Relaxed structures: P6322 CaTa4O11(10-12) on P-43m Cu3TaTe4(110)

1 cell of CaTa4O11(10-12) on 2 of Cu3TaTe4(110), with [1-210] along [001]; the film is strained by +2.4% and −4.8% in the plane and +1.3% along its normal. The learned potential PET-MAD placed the film on the substrate, for up to three pairs of terminations. DFT then relaxed up to 6 Å on each side of the interface, with the rest of the substrate held and the rest of the film rigid, and the same atoms of each slab alone.

The interface (10 Ca, 36 Cu, 110 O, 52 Ta and 48 Te atoms), relaxed in r2SCAN+rVV10:
256
Lattice="5.9073 0 0 0 16.7084 0 0 0 60.48" pbc="T T F"
Te 4.506 0.056 7.036
Te 4.506 8.41 7.036
Cu 3.136 2.038 7.569
Cu 3.136 10.392 7.569
Te 1.46 6.197 9.169
Cu 0.011 8.347 9.227
Ta 2.956 8.34 9.228
Te 1.46 14.551 9.169
Cu 0.011 16.701 9.227
Ta 2.956 16.694 9.228
Te 1.381 2.213 9.311
Te 1.381 10.567 9.311
Cu 2.976 2.077 11.346
Te 4.481 4.18 11.251
Cu 2.918 6.252 11.308
Cu 2.976 10.431 11.346
Te 4.481 12.535 11.251
Cu 2.918 14.606 11.308
Te 4.487 8.332 11.399
Te 4.487 16.686 11.399
Te 1.424 2.014 13.414
Cu 0 4.177 13.414
Ta 2.954 4.177 13.414
Te 1.424 6.341 13.414
Te 1.424 10.368 13.414
Cu 0 12.531 13.414
Ta 2.954 12.531 13.414
Te 1.424 14.695 13.414
Te 4.484 0 15.428
Te 4.484 8.354 15.428
Cu 2.954 2.089 15.503
Cu 2.954 6.266 15.503
Cu 2.954 10.443 15.503
Cu 2.954 14.62 15.503
Te 4.484 4.177 15.578
Te 4.484 12.531 15.578
Cu 0 0 17.591
Ta 2.954 0 17.591
Te 1.424 2.163 17.591
Te 1.424 6.191 17.591
Cu 0 8.354 17.591
Ta 2.954 8.354 17.591
Te 1.424 10.518 17.591
Te 1.424 14.545 17.591
Te 4.484 4.177 19.605
Te 4.484 12.531 19.605
Cu 2.954 2.089 19.68
Cu 2.954 6.266 19.68
Cu 2.954 10.443 19.68
Cu 2.954 14.62 19.68
Te 4.484 0 19.755
Te 4.484 8.354 19.755
Te 1.424 2.014 21.768
Cu 0 4.177 21.768
Ta 2.954 4.177 21.768
Te 1.424 6.341 21.768
Te 1.424 10.368 21.768
Cu 0 12.531 21.768
Ta 2.954 12.531 21.768
Te 1.424 14.695 21.768
Te 4.484 0 23.782
Te 4.484 8.354 23.782
Cu 2.954 2.089 23.857
Te 4.484 4.177 23.932
Cu 2.954 6.266 23.857
Cu 2.954 10.443 23.857
Te 4.484 12.531 23.932
Cu 2.954 14.62 23.857
Cu 0 0 25.946
Ta 2.954 0 25.946
Te 1.424 2.163 25.946
Te 1.424 6.191 25.946
Cu 0 8.354 25.946
Ta 2.954 8.354 25.946
Te 1.424 10.518 25.946
Te 1.424 14.545 25.946
Te 4.514 4.193 27.863
Cu 2.995 2.092 27.95
Te 4.428 12.507 27.952
Cu 3.031 14.647 27.957
Te 4.517 0.024 28.094
Cu 2.932 6.243 28.093
Te 4.463 8.345 28.128
Cu 2.9 10.428 28.102
Te 1.378 14.816 29.943
Te 1.461 1.893 29.999
Cu 0.066 4.049 30.008
Ta 2.994 3.999 30.038
Cu 0.086 12.566 29.963
Ta 2.921 12.669 30.136
Te 1.507 6.209 30.305
Te 1.533 10.463 30.302
Te 4.54 3.436 32.066
Cu 3.084 5.551 32.236
Te 4.667 12.991 32.166
Cu 1.502 14.171 32.33
O 4.498 7.08 32.585
O 0.415 15.538 33.529
O 1.123 1.676 33.684
O 1.495 7.797 33.683
O 2.818 16.145 33.782
O 1.868 13.112 33.93
Ta 5.568 7.274 33.969
O 2.791 10.342 34.115
Ta 4.482 15.403 34.067
O 2.52 5.076 34.168
Ca 0.645 3.69 34.551
Ta 3.272 12.103 34.561
Ta 1.28 0.294 34.781
O 4.664 8.639 34.935
O 5.267 5.744 34.986
Ta 2.572 8.603 35.038
O 5.068 0.166 35.131
O 4.32 13.969 35.197
O 5.047 11.412 35.376
O 4.435 3.319 35.666
Ta 3.434 5.014 35.769
O 2.818 1.025 35.909
O 1.014 9.169 35.968
Ca 0.558 13.389 35.955
O 2.914 6.989 36.05
O 0.536 1.747 36.23
O 2.513 12.164 36.295
O 1.916 4.011 36.481
Ta 4.472 1.552 36.566
Ta 5.291 9.952 36.583
O 1.076 15.653 36.572
O 3.355 9.584 36.718
O 0.523 11.285 37.551
O 4.032 5.221 37.745
Ta 1.498 2.592 37.778
O 4.834 0.165 37.918
Ta 2.456 10.987 37.883
O 3.453 2.382 38.096
O 5.403 8.806 38.209
O 4.228 11.423 38.238
O 5.853 13.908 38.173
O 5.687 3.048 38.318
Ta 0.536 15.844 38.41
Ca 3.472 7.396 38.515
O 1.477 0.849 38.685
O 2.077 9.479 38.97
O 2.036 3.955 39.227
Ta 4.196 3.957 39.226
O 1.932 12.31 39.225
Ta 5.676 12.312 39.223
O 2.078 15.138 39.475
O 1.448 7.024 39.758
Ca 3.459 0.402 39.929
Ta 0.507 8.764 39.936
O 5.678 4.831 40.209
O 4.189 13.147 40.236
O 3.458 5.514 40.29
O 5.827 10.643 40.275
O 5.46 15.796 40.251
O 4.855 7.687 40.529
O 4.051 2.664 40.716
Ta 1.546 5.268 40.705
Ta 2.419 13.625 40.698
O 0.507 13.188 40.889
O 3.462 15.059 41.649
Ta 4.499 6.271 41.84
O 1.099 8.871 41.828
Ta 5.374 14.62 41.849
O 1.901 3.852 42.017
O 2.872 0.895 42.267
O 0.504 6.024 42.254
O 2.724 6.707 42.331
O 2.505 12.445 42.295
O 1.24 15.088 42.307
Ta 3.461 2.775 42.609
Ca 0.505 11.131 42.618
O 4.401 4.514 42.786
O 5.03 13.102 43.063
Ta 1.242 7.58 43.319
O 4.99 7.578 43.32
Ta 2.722 15.935 43.317
O 4.886 15.933 43.318
O 5.032 2.053 43.568
O 4.401 10.647 43.852
Ca 0.506 4.025 44.022
Ta 3.461 12.387 44.03
O 1.235 0.061 44.329
O 2.506 2.711 44.344
O 2.724 8.454 44.302
O 0.505 9.138 44.383
O 2.874 14.266 44.368
O 1.901 11.31 44.622
Ta 5.373 0.539 44.791
O 1.098 6.287 44.809
Ta 4.5 8.891 44.798
O 3.461 0.103 44.983
O 0.509 1.974 45.743
Ta 2.42 1.535 45.942
Ta 1.546 9.894 45.933
O 4.052 12.495 45.921
O 4.855 7.476 46.111
O 3.458 9.647 46.347
O 4.194 2.003 46.4
O 5.825 4.518 46.361
O 5.677 10.331 46.424
O 5.458 16.069 46.388
Ta 0.507 6.398 46.703
Ca 3.459 14.754 46.712
O 1.447 8.137 46.88
O 2.077 0.017 47.156
O 1.932 2.848 47.411
Ta 5.676 2.85 47.41
O 2.036 11.201 47.414
Ta 4.196 11.203 47.413
O 2.078 5.676 47.661
O 1.448 14.27 47.945
Ca 3.484 7.783 48.159
Ta 0.532 16.026 48.233
O 5.663 12.113 48.322
O 4.231 3.749 48.386
O 5.418 6.36 48.409
O 5.829 1.24 48.487
O 3.427 12.795 48.512
O 4.832 14.983 48.678
Ta 2.467 4.22 48.783
Ta 1.479 12.554 48.846
O 4.02 9.953 48.904
O 0.557 3.822 49.062
Ta 5.367 5.176 50.023
O 3.39 5.53 49.972
Ta 4.433 13.569 50.018
O 1.861 11.13 50.131
O 1.089 16.215 50.094
O 2.538 2.895 50.313
O 0.488 13.407 50.396
Ca 0.546 1.786 50.744
O 1.141 5.797 50.704
O 2.841 8.198 50.711
O 2.782 14.07 50.754
Ta 3.334 10.155 50.955
O 4.396 11.847 50.953
O 5.085 3.729 51.227
O 4.822 6.657 51.323
O 5.025 15.11 51.306
Ta 2.625 6.545 51.757
O 5.168 9.519 51.919
Ta 1.237 14.806 51.859
Ta 3.263 3.015 52.01
Ca 0.568 11.462 51.994
O 4.5 1.379 52.087
O 2.443 10.297 52.504
O 2.978 4.816 52.587
Ta 5.333 7.82 52.636
Ta 4.455 16.286 52.599
O 1.903 2.09 52.718
O 1.175 7.196 52.948
O 0.961 13.423 52.934
O 2.743 15.627 52.906
O 0.169 15.992 53.383
O 3.762 7.38 53.461

The strained slab of P6322 CaTa4O11(10-12) alone (10 Ca, 110 O and 40 Ta atoms), relaxed in r2SCAN+rVV10:
160
Lattice="5.9073 0 0 0 16.7084 0 0 0 34.56" pbc="T T F"
O 4.906 7.16 6.763
O 0.159 15.89 7.598
O 1.626 7.776 8.036
O 0.986 1.758 8.081
O 2.746 16.261 8.098
Ta 5.688 7.28 8.288
O 1.899 13.123 8.325
Ta 4.453 15.587 8.389
O 2.83 10.373 8.464
O 2.455 4.977 8.565
Ca 0.61 3.737 9.013
Ta 3.245 12.154 8.997
O 4.5 13.797 8.961
Ta 1.233 0.36 9.133
O 5.229 5.708 9.239
O 4.697 8.633 9.242
Ta 2.643 8.631 9.373
O 5.028 0.046 9.689
O 5.072 11.406 9.775
O 4.427 3.307 10.043
Ta 3.433 5.043 10.071
O 2.791 1.091 10.259
O 1.043 9.143 10.304
Ca 0.538 13.36 10.265
O 2.958 6.991 10.408
O 0.497 1.736 10.61
O 2.539 12.24 10.705
O 1.92 4.006 10.888
Ta 5.332 9.921 10.925
O 1.087 15.643 10.904
Ta 4.443 1.586 10.992
O 3.379 9.601 11.073
O 0.544 11.258 11.918
Ta 1.497 2.604 12.147
O 4.038 5.19 12.114
O 4.834 0.161 12.318
Ta 2.471 10.973 12.274
O 3.441 2.359 12.505
O 5.847 13.894 12.51
O 5.414 8.798 12.574
O 4.231 11.426 12.634
O 5.674 3.014 12.688
Ta 0.542 15.838 12.767
Ca 3.488 7.36 12.872
O 1.484 0.828 13.025
O 2.08 9.477 13.341
O 2.04 3.953 13.598
Ta 4.2 3.955 13.597
O 1.936 12.308 13.596
Ta 5.679 12.31 13.594
O 2.082 15.136 13.846
O 1.451 7.022 14.13
Ca 3.463 0.4 14.3
Ta 0.511 8.762 14.307
O 5.682 4.83 14.58
O 5.831 10.641 14.646
O 4.192 13.145 14.607
O 5.464 15.795 14.622
O 3.462 5.513 14.661
O 4.859 7.685 14.9
O 4.055 2.662 15.087
Ta 1.549 5.266 15.076
Ta 2.423 13.623 15.069
O 0.511 13.187 15.261
O 3.466 15.057 16.021
Ta 4.503 6.269 16.211
O 1.102 8.869 16.199
Ta 5.377 14.618 16.22
O 1.905 3.851 16.389
O 2.875 0.893 16.639
O 0.508 6.022 16.625
O 2.727 6.705 16.702
O 2.508 12.444 16.666
O 1.244 15.087 16.678
Ta 3.465 2.773 16.98
Ca 0.509 11.129 16.99
O 4.404 4.512 17.158
O 5.034 13.1 17.434
Ta 1.246 7.578 17.691
O 4.993 7.576 17.692
Ta 2.725 15.933 17.688
O 4.889 15.932 17.689
O 5.035 2.051 17.939
O 4.405 10.645 18.223
Ca 0.509 4.023 18.393
Ta 3.464 12.385 18.401
O 1.239 0.06 18.7
O 2.51 2.709 18.716
O 2.728 8.453 18.673
O 2.877 14.265 18.739
O 0.508 9.136 18.755
O 1.905 11.308 18.993
Ta 5.377 0.538 19.162
O 1.101 6.285 19.181
Ta 4.503 8.89 19.169
O 3.464 0.101 19.354
O 0.512 1.972 20.114
Ta 2.424 1.533 20.313
Ta 1.549 9.893 20.305
O 4.056 12.493 20.292
O 4.859 7.474 20.482
O 5.829 4.516 20.732
O 3.462 9.645 20.718
O 4.198 2.001 20.771
O 5.681 10.329 20.795
O 5.462 16.067 20.759
Ta 0.511 6.396 21.074
Ca 3.462 14.752 21.083
O 1.45 8.135 21.251
O 2.08 0.015 21.527
O 1.936 2.846 21.783
Ta 5.679 2.848 21.781
O 2.04 11.2 21.785
Ta 4.2 11.201 21.784
O 2.082 5.674 22.033
O 1.451 14.268 22.316
Ca 3.487 7.781 22.53
Ta 0.536 16.025 22.604
O 5.666 12.111 22.693
O 4.234 3.747 22.757
O 5.422 6.358 22.78
O 5.833 1.238 22.858
O 3.43 12.794 22.883
O 4.836 14.982 23.05
Ta 2.471 4.218 23.154
Ta 1.483 12.552 23.217
O 4.023 9.951 23.275
O 0.561 3.82 23.433
O 3.394 5.529 24.343
Ta 5.371 5.174 24.394
Ta 4.437 13.568 24.389
O 1.865 11.128 24.502
O 1.093 16.213 24.465
O 2.541 2.893 24.684
O 0.492 13.405 24.767
Ca 0.55 1.785 25.115
O 1.144 5.795 25.075
O 2.845 8.196 25.082
O 2.786 14.069 25.125
Ta 3.337 10.153 25.326
O 4.4 11.845 25.324
O 5.089 3.727 25.598
O 4.825 6.655 25.694
O 5.028 15.108 25.677
Ta 2.628 6.543 26.128
Ta 1.24 14.804 26.23
O 5.172 9.517 26.29
Ta 3.266 3.014 26.381
Ca 0.571 11.46 26.365
O 4.503 1.377 26.459
O 2.446 10.296 26.876
O 2.982 4.814 26.959
Ta 5.337 7.819 27.007
Ta 4.459 16.285 26.971
O 1.907 2.088 27.089
O 1.178 7.194 27.32
O 0.965 13.422 27.306
O 2.747 15.625 27.277
O 3.766 7.379 27.832
O 0.172 15.99 27.754
